Relaxed structures from a DFT study of cyclo[C(CH(CH3)2)CHCC(CH3)(O)CHCH] adsorbed on Ru(10-15)

They can include metastable forms and reference structures, such as a clean host or a free molecule. Learned potentials proposed many of the starting structures, and made any amorphous part.

A slab (C10H13ORu100), relaxed in rev-vdW-DF2 with the first 50 atoms held:
124
Lattice="14.2115 0 0 -6.4626 11.9131 0 0 0 25" pbc="T T F"
Ru 7.378 0.919 6
Ru 6.086 3.301 6
Ru 4.793 5.684 6
Ru 3.501 8.067 6
Ru 2.208 10.449 6
Ru 0.273 0.148 6.134
Ru -1.02 2.53 6.134
Ru -2.312 4.913 6.134
Ru -3.605 7.296 6.134
Ru -4.897 9.678 6.134
Ru 4.793 1.058 6.803
Ru 3.501 3.441 6.803
Ru 2.208 5.824 6.803
Ru 0.916 8.206 6.803
Ru -0.377 10.589 6.803
Ru 11.899 0.287 6.937
Ru 10.607 2.67 6.937
Ru 9.314 5.053 6.937
Ru 8.022 7.435 6.937
Ru 6.729 9.818 6.937
Ru 2.208 1.198 7.607
Ru 0.916 3.581 7.607
Ru -0.377 5.963 7.607
Ru -1.669 8.346 7.607
Ru -2.962 10.729 7.607
Ru 9.314 0.427 7.741
Ru 8.022 2.81 7.741
Ru 6.729 5.192 7.741
Ru 5.437 7.575 7.741
Ru 4.144 9.957 7.741
Ru -0.377 1.338 8.411
Ru -1.669 3.72 8.411
Ru -2.962 6.103 8.411
Ru -4.254 8.485 8.411
Ru -5.547 10.868 8.411
Ru 6.729 0.567 8.544
Ru 5.437 2.949 8.544
Ru 4.144 5.332 8.544
Ru 2.852 7.714 8.544
Ru 1.559 10.097 8.544
Ru 11.25 1.477 9.214
Ru 9.957 3.86 9.214
Ru 8.665 6.242 9.214
Ru 7.372 8.625 9.214
Ru 6.08 11.008 9.214
Ru 4.144 0.706 9.348
Ru 2.852 3.089 9.348
Ru 1.559 5.471 9.348
Ru 0.267 7.854 9.348
Ru -1.026 10.237 9.348
Ru 8.67 1.625 10.008
Ru 7.389 4.012 10.029
Ru 6.096 6.391 10.047
Ru 4.793 8.766 10.014
Ru 3.493 11.15 10.009
Ru 1.568 0.848 10.11
Ru 0.277 3.237 10.111
Ru -1.018 5.614 10.113
Ru -2.311 7.996 10.113
Ru -3.598 10.375 10.118
Ru 6.083 1.749 10.802
Ru 4.784 4.134 10.801
Ru 3.466 6.525 10.781
Ru 2.196 8.905 10.803
Ru 0.905 11.291 10.797
Ru 13.172 0.972 10.936
Ru 11.879 3.357 10.935
Ru 10.596 5.743 10.936
Ru 9.313 8.143 10.932
Ru 8.003 10.516 10.944
Ru 3.47 1.885 11.637
Ru 2.172 4.259 11.636
Ru 0.887 6.643 11.646
Ru -1.695 11.414 11.641
Ru 10.577 1.111 11.743
Ru 9.303 3.48 11.738
Ru -0.4 9.025 11.652
Ru 5.423 10.683 11.696
Ru 7.973 5.848 11.821
Ru 6.687 8.267 11.799
Ru 0.868 2.019 12.327
Ru -0.426 4.403 12.333
Ru -1.698 6.776 12.345
Ru -2.968 9.161 12.347
Ru -4.268 11.578 12.335
Ru 7.976 1.242 12.476
Ru 6.662 3.574 12.478
Ru 5.36 5.963 12.547
Ru 4.082 8.404 12.53
Ru 2.775 10.789 12.473
Ru 12.579 2.195 13.088
Ru 11.312 4.564 13.083
Ru 10.037 6.991 13.069
Ru 8.726 9.372 13.069
Ru 7.46 11.781 13.098
Ru 5.471 1.406 13.236
Ru 4.15 3.716 13.233
Ru 2.811 6.137 13.244
Ru 0.295 10.959 13.23
Ru 1.546 8.577 13.255
O 8.343 6.209 13.902
C 7.126 8.344 13.883
C 5.86 8.992 14.161
H 5.851 10.092 14.226
C 6.084 6.178 14.578
C 4.812 6.836 14.633
C 7.356 7.007 14.593
C 4.691 8.301 14.636
H 3.741 10.935 14.659
H 6.178 5.201 15.07
H 3.985 6.267 15.123
H 2.668 8.673 15.282
C 3.709 8.949 15.618
C 3.798 10.471 15.665
C 7.87 7.225 16.019
H 8.819 7.785 15.991
H 4.746 10.801 16.122
H 2.97 10.884 16.256
H 8.039 6.256 16.513
H 7.14 7.806 16.604
C 3.874 8.378 17.036
H 3.725 7.29 17.072
H 4.884 8.598 17.418
H 3.145 8.841 17.717

A slab (C10H13ORu100), relaxed in rev-vdW-DF2 with the first 50 atoms held:
124
Lattice="14.2115 0 0 -6.4626 11.9131 0 0 0 25" pbc="T T F"
Ru 7.378 0.919 6
Ru 6.086 3.301 6
Ru 4.793 5.684 6
Ru 3.501 8.067 6
Ru 2.208 10.449 6
Ru 0.273 0.148 6.134
Ru -1.02 2.53 6.134
Ru -2.312 4.913 6.134
Ru -3.605 7.296 6.134
Ru -4.897 9.678 6.134
Ru 4.793 1.058 6.803
Ru 3.501 3.441 6.803
Ru 2.208 5.824 6.803
Ru 0.916 8.206 6.803
Ru -0.377 10.589 6.803
Ru 11.899 0.287 6.937
Ru 10.607 2.67 6.937
Ru 9.314 5.053 6.937
Ru 8.022 7.435 6.937
Ru 6.729 9.818 6.937
Ru 2.208 1.198 7.607
Ru 0.916 3.581 7.607
Ru -0.377 5.963 7.607
Ru -1.669 8.346 7.607
Ru -2.962 10.729 7.607
Ru 9.314 0.427 7.741
Ru 8.022 2.81 7.741
Ru 6.729 5.192 7.741
Ru 5.437 7.575 7.741
Ru 4.144 9.957 7.741
Ru -0.377 1.338 8.411
Ru -1.669 3.72 8.411
Ru -2.962 6.103 8.411
Ru -4.254 8.485 8.411
Ru -5.547 10.868 8.411
Ru 6.729 0.567 8.544
Ru 5.437 2.949 8.544
Ru 4.144 5.332 8.544
Ru 2.852 7.714 8.544
Ru 1.559 10.097 8.544
Ru 11.25 1.477 9.214
Ru 9.957 3.86 9.214
Ru 8.665 6.242 9.214
Ru 7.372 8.625 9.214
Ru 6.08 11.008 9.214
Ru 4.144 0.706 9.348
Ru 2.852 3.089 9.348
Ru 1.559 5.471 9.348
Ru 0.267 7.854 9.348
Ru -1.026 10.237 9.348
Ru 8.675 1.616 10.008
Ru 7.37 3.995 10.011
Ru 6.083 6.388 10.014
Ru 3.514 11.154 10.029
Ru 1.565 0.85 10.111
Ru 0.271 3.232 10.112
Ru -1.014 5.614 10.111
Ru -2.31 7.999 10.109
Ru 4.804 8.773 10.053
Ru -3.604 10.385 10.118
Ru 6.078 1.757 10.794
Ru 4.791 4.138 10.8
Ru 3.481 6.498 10.781
Ru 2.197 8.907 10.802
Ru 0.904 11.294 10.802
Ru 13.174 0.986 10.936
Ru 11.876 3.362 10.934
Ru 10.581 5.748 10.936
Ru 9.304 8.124 10.943
Ru 8.026 10.514 10.93
Ru 3.468 1.882 11.644
Ru 2.168 4.274 11.64
Ru 0.876 6.646 11.634
Ru -0.403 9.03 11.635
Ru -1.695 11.419 11.639
Ru 10.576 1.135 11.737
Ru 9.28 3.495 11.746
Ru 8.031 5.864 11.703
Ru 6.7 8.247 11.811
Ru 5.37 10.645 11.818
Ru 0.877 2.037 12.342
Ru -0.423 4.393 12.333
Ru -1.714 6.781 12.326
Ru -2.955 9.175 12.336
Ru -4.284 11.586 12.346
Ru 7.97 1.249 12.478
Ru 6.684 3.594 12.47
Ru 5.382 5.98 12.528
Ru 2.751 10.787 12.479
Ru 4.039 8.386 12.564
Ru 12.579 2.231 13.082
Ru 11.281 4.585 13.088
Ru 10.064 6.979 13.098
Ru 8.751 9.366 13.066
Ru 7.46 11.755 13.066
Ru 5.478 1.41 13.227
Ru 4.137 3.76 13.249
Ru 2.791 6.163 13.241
Ru 1.503 8.596 13.236
Ru 0.286 10.966 13.235
C 7.019 8.613 13.887
O 5.867 10.776 13.888
C 6.871 7.192 14.102
H 7.788 6.579 14.178
C 5.669 6.562 14.609
C 4.638 8.886 14.596
C 6.016 9.523 14.594
C 4.507 7.462 14.675
H 4.811 3.632 15.099
H 3.866 9.493 15.086
H 3.598 7.083 15.19
H 6.758 4.898 15.347
C 5.872 5.478 15.673
C 4.717 4.491 15.837
H 3.72 4.954 15.805
C 6.479 9.877 16.011
H 7.46 10.376 15.964
H 5.753 10.556 16.483
H 6.576 8.971 16.625
H 4.793 3.947 16.793
H 7.09 6.783 16.935
C 6.208 6.132 17.024
H 5.366 6.74 17.393
H 6.43 5.365 17.781

A slab (C10H13ORu100), relaxed in rev-vdW-DF2 with the first 50 atoms held:
124
Lattice="14.2115 0 0 -6.4626 11.9131 0 0 0 25" pbc="T T F"
Ru 7.378 0.919 6
Ru 6.086 3.301 6
Ru 4.793 5.684 6
Ru 3.501 8.067 6
Ru 2.208 10.449 6
Ru 0.273 0.148 6.134
Ru -1.02 2.53 6.134
Ru -2.312 4.913 6.134
Ru -3.605 7.296 6.134
Ru -4.897 9.678 6.134
Ru 4.793 1.058 6.803
Ru 3.501 3.441 6.803
Ru 2.208 5.824 6.803
Ru 0.916 8.206 6.803
Ru -0.377 10.589 6.803
Ru 11.899 0.287 6.937
Ru 10.607 2.67 6.937
Ru 9.314 5.053 6.937
Ru 8.022 7.435 6.937
Ru 6.729 9.818 6.937
Ru 2.208 1.198 7.607
Ru 0.916 3.581 7.607
Ru -0.377 5.963 7.607
Ru -1.669 8.346 7.607
Ru -2.962 10.729 7.607
Ru 9.314 0.427 7.741
Ru 8.022 2.81 7.741
Ru 6.729 5.192 7.741
Ru 5.437 7.575 7.741
Ru 4.144 9.957 7.741
Ru -0.377 1.338 8.411
Ru -1.669 3.72 8.411
Ru -2.962 6.103 8.411
Ru -4.254 8.485 8.411
Ru -5.547 10.868 8.411
Ru 6.729 0.567 8.544
Ru 5.437 2.949 8.544
Ru 4.144 5.332 8.544
Ru 2.852 7.714 8.544
Ru 1.559 10.097 8.544
Ru 11.25 1.477 9.214
Ru 9.957 3.86 9.214
Ru 8.665 6.242 9.214
Ru 7.372 8.625 9.214
Ru 6.08 11.008 9.214
Ru 4.144 0.706 9.348
Ru 2.852 3.089 9.348
Ru 1.559 5.471 9.348
Ru 0.267 7.854 9.348
Ru -1.026 10.237 9.348
Ru 8.669 1.616 10.014
Ru 7.367 4 10.012
Ru 6.085 6.391 10.008
Ru 4.803 8.778 10.03
Ru 1.567 0.847 10.112
Ru 0.279 3.227 10.118
Ru -1.017 5.613 10.11
Ru -2.309 8.001 10.111
Ru -3.603 10.377 10.112
Ru 3.511 11.155 10.051
Ru 6.078 1.762 10.803
Ru 4.784 4.141 10.795
Ru 3.498 6.516 10.801
Ru 2.2 8.901 10.802
Ru 0.883 11.294 10.781
Ru 13.191 0.994 10.931
Ru 11.881 3.369 10.943
Ru 10.587 5.736 10.937
Ru 9.293 8.122 10.934
Ru 8.012 10.507 10.935
Ru 3.47 1.883 11.641
Ru 2.184 4.264 11.641
Ru 0.884 6.651 11.636
Ru -0.415 9.024 11.634
Ru -1.698 11.404 11.64
Ru 9.297 3.533 11.699
Ru 7.99 5.874 11.745
Ru 6.719 8.245 11.737
Ru 10.564 1.116 11.801
Ru 5.391 10.611 11.82
Ru 0.909 2.014 12.346
Ru -0.389 4.434 12.335
Ru -1.716 6.785 12.327
Ru -3.013 9.167 12.334
Ru -4.277 11.542 12.343
Ru 7.948 1.262 12.543
Ru 6.657 3.647 12.473
Ru 5.392 6.005 12.477
Ru 4.077 8.34 12.48
Ru 2.774 10.725 12.563
Ru 12.613 2.225 13.066
Ru 11.338 4.632 13.098
Ru 9.993 6.959 13.088
Ru 8.729 9.33 13.083
Ru 7.461 11.758 13.067
Ru 4.165 3.824 13.228
Ru 2.887 6.17 13.234
Ru 1.562 8.481 13.234
Ru 0.229 10.889 13.237
Ru 5.406 1.417 13.255
C 11.03 1.18 13.874
O 5.78 10.961 13.902
C 9.755 1.822 14.114
H 9.748 2.922 14.171
C 8.588 1.145 14.639
C 3.526 10.935 14.586
C 4.796 11.764 14.591
C 2.252 11.588 14.655
H 7.622 3.797 14.94
H 5.748 2.102 15.114
H 3.627 9.958 15.075
H 1.448 11.021 15.175
H 6.106 0.359 15.643
C 6.316 1.424 15.828
C 7.801 1.789 15.793
C 7.954 3.309 15.878
C 11.773 0.08 16.016
H 12.725 0.635 15.982
H 8.991 3.617 16.07
H 5.474 11.029 16.519
H 11.046 0.671 16.594
H 8.252 1.362 16.714
H 7.328 3.705 16.691
H 5.861 1.684 16.798

A slab (C10H13ORu100), relaxed in rev-vdW-DF2 with the first 50 atoms held:
124
Lattice="14.2115 0 0 -6.4626 11.9131 0 0 0 25" pbc="T T F"
Ru 7.378 0.919 6
Ru 6.086 3.301 6
Ru 4.793 5.684 6
Ru 3.501 8.067 6
Ru 2.208 10.449 6
Ru 0.273 0.148 6.134
Ru -1.02 2.53 6.134
Ru -2.312 4.913 6.134
Ru -3.605 7.296 6.134
Ru -4.897 9.678 6.134
Ru 4.793 1.058 6.803
Ru 3.501 3.441 6.803
Ru 2.208 5.824 6.803
Ru 0.916 8.206 6.803
Ru -0.377 10.589 6.803
Ru 11.899 0.287 6.937
Ru 10.607 2.67 6.937
Ru 9.314 5.053 6.937
Ru 8.022 7.435 6.937
Ru 6.729 9.818 6.937
Ru 2.208 1.198 7.607
Ru 0.916 3.581 7.607
Ru -0.377 5.963 7.607
Ru -1.669 8.346 7.607
Ru -2.962 10.729 7.607
Ru 9.314 0.427 7.741
Ru 8.022 2.81 7.741
Ru 6.729 5.192 7.741
Ru 5.437 7.575 7.741
Ru 4.144 9.957 7.741
Ru -0.377 1.338 8.411
Ru -1.669 3.72 8.411
Ru -2.962 6.103 8.411
Ru -4.254 8.485 8.411
Ru -5.547 10.868 8.411
Ru 6.729 0.567 8.544
Ru 5.437 2.949 8.544
Ru 4.144 5.332 8.544
Ru 2.852 7.714 8.544
Ru 1.559 10.097 8.544
Ru 11.25 1.477 9.214
Ru 9.957 3.86 9.214
Ru 8.665 6.242 9.214
Ru 7.372 8.625 9.214
Ru 6.08 11.008 9.214
Ru 4.144 0.706 9.348
Ru 2.852 3.089 9.348
Ru 1.559 5.471 9.348
Ru 0.267 7.854 9.348
Ru -1.026 10.237 9.348
Ru 8.685 1.608 10.015
Ru 7.373 4.001 10.009
Ru 6.086 6.382 10.008
Ru 4.793 8.768 10.02
Ru 3.508 11.158 10.04
Ru 1.562 0.852 10.115
Ru 0.273 3.229 10.122
Ru -1.02 5.616 10.113
Ru -2.303 8 10.116
Ru -3.602 10.386 10.114
Ru 6.06 1.766 10.805
Ru 4.788 4.143 10.794
Ru 3.492 6.515 10.806
Ru 2.186 8.891 10.785
Ru 0.9 11.282 10.801
Ru 10.592 5.742 10.939
Ru 9.29 8.127 10.937
Ru 8.01 10.501 10.933
Ru 13.183 0.993 10.951
Ru 11.884 3.37 10.958
Ru 3.479 1.881 11.64
Ru 2.181 4.275 11.641
Ru -0.402 9.034 11.647
Ru -1.693 11.415 11.648
Ru 9.288 3.526 11.686
Ru 7.997 5.873 11.74
Ru 0.886 6.654 11.651
Ru 6.716 8.233 11.716
Ru 5.416 10.589 11.761
Ru 10.572 1.118 11.89
Ru 0.895 2.032 12.345
Ru -0.394 4.41 12.334
Ru -1.714 6.785 12.329
Ru -3.014 9.171 12.328
Ru -4.295 11.565 12.338
Ru 7.936 1.274 12.489
Ru 6.657 3.636 12.477
Ru 5.384 6.01 12.474
Ru 4.079 8.353 12.473
Ru 2.771 10.776 12.561
Ru 11.304 4.616 13.112
Ru 9.985 6.982 13.076
Ru 8.746 9.352 13.083
Ru 7.462 11.718 13.092
Ru 5.455 1.431 13.242
Ru 12.641 2.269 13.176
Ru 4.179 3.815 13.232
Ru 2.888 6.183 13.242
Ru 1.587 8.575 13.242
Ru 0.276 10.94 13.245
C 10.369 0.043 13.8
O 5.882 10.542 13.823
C 9.913 1.39 14.003
H 8.797 1.558 14.21
C 5.102 11.485 14.603
C 10.712 2.401 14.737
H 9.192 3.91 14.714
C 12.533 0.713 14.9
C 11.993 2.004 15.225
H -2.676 5.076 15.183
C 9.935 3.513 15.435
H 13.401 0.413 15.51
H 4.016 9.912 15.61
H 12.528 2.657 15.918
C 10.804 4.67 15.933
C 4.641 10.777 15.878
H 10.178 5.518 16.244
H 8.457 2.119 16.285
H 5.516 10.428 16.447
H 4.051 11.462 16.506
C 9.143 2.913 16.615
H 11.426 4.37 16.792
H 8.54 3.696 17.098
H 9.83 2.489 17.365
